Computed properties of La2ZrTiGe2 (Immm)

La2ZrTiGe2 was modelled from LaZrGe (I4/mmm; itself a constructed crystal) by replacing 50% of the Zr by Hf in an ordered pattern, then replacing Hf by Ti.

Method
Structure relaxed by r2SCAN in a DFT program. Relaxed separately: PBEsol and the machine-learned potential PET-OMat-S.

Computing times, on virtual CPUs of a shared AMD EPYC server
Method | k-points | One run
r2SCAN | 8×8×8 | 96 s on 1 CPU
PBEsol | 8×8×8 | 92 s on 1 CPU
PET-OMat-S | n/a | under 1 s on 1 CPU
PBEsol+DMFT (w2dynamics) | 8×8×8 | not given
One run is the wall time to compute the 6-atom cell from scratch, at fixed geometry with those k-points, plus any analysis of its bands, orbitals and charges, which differs between methods. DMFT's k-points and times are for primitive cells, which can have fewer atoms, and one run covers its bands and all the iterations of its loop.

The density of states is a broadened average over interpolated bands, and can be 20% or more from the value at the Fermi level itself.

Structure
The crystal is orthorhombic (Immm). Its primitive cell in POSCAR format:
La2ZrTiGe2
1.0
4.1184 0.0001 0
-0.0001 4.3248 0
2.0592 -2.1624 8.217
Ge Ti Zr La
2 1 1 2
Direct
0.6145 0.3855 0.771
0.3855 0.6145 0.229
0 0.5 0
0.5 0 0
0.8234 0.1766 0.3532
0.1766 0.8234 0.6468

Stability
At 0 K, r2SCAN finds no imaginary vibration at the zone centre, though PBEsol finds almost no stiffness against one strain.

Properties
Property | r2SCAN | PBEsol | PET-OMat-S
Formation energy (eV/atom) | −0.690 | −0.655 | −0.623
Volume per atom (Å³) | 24.39 | 23.26 | 24.55
Bulk modulus (GPa) | n/a | n/a | 57
Density of states at E_F (states/eV per atom) | 1.36 | 1.34 | n/a
Highest phonon at Γ (cm⁻¹) | 218 | 243 | 219

It has no band gap in r2SCAN, and the states at the Fermi level are mainly La d, Ti d and Zr d. Dynamical mean-field theory (PBEsol+DMFT in w2dynamics; U = 3.7 eV and J = 0.57 eV on Ti d; no 4f states) describes the paramagnet at 600 K. Such results depend on U and J. The paramagnet is a Fermi liquid. It has a mass enhancement of 1.1 and no large unscreened d moment.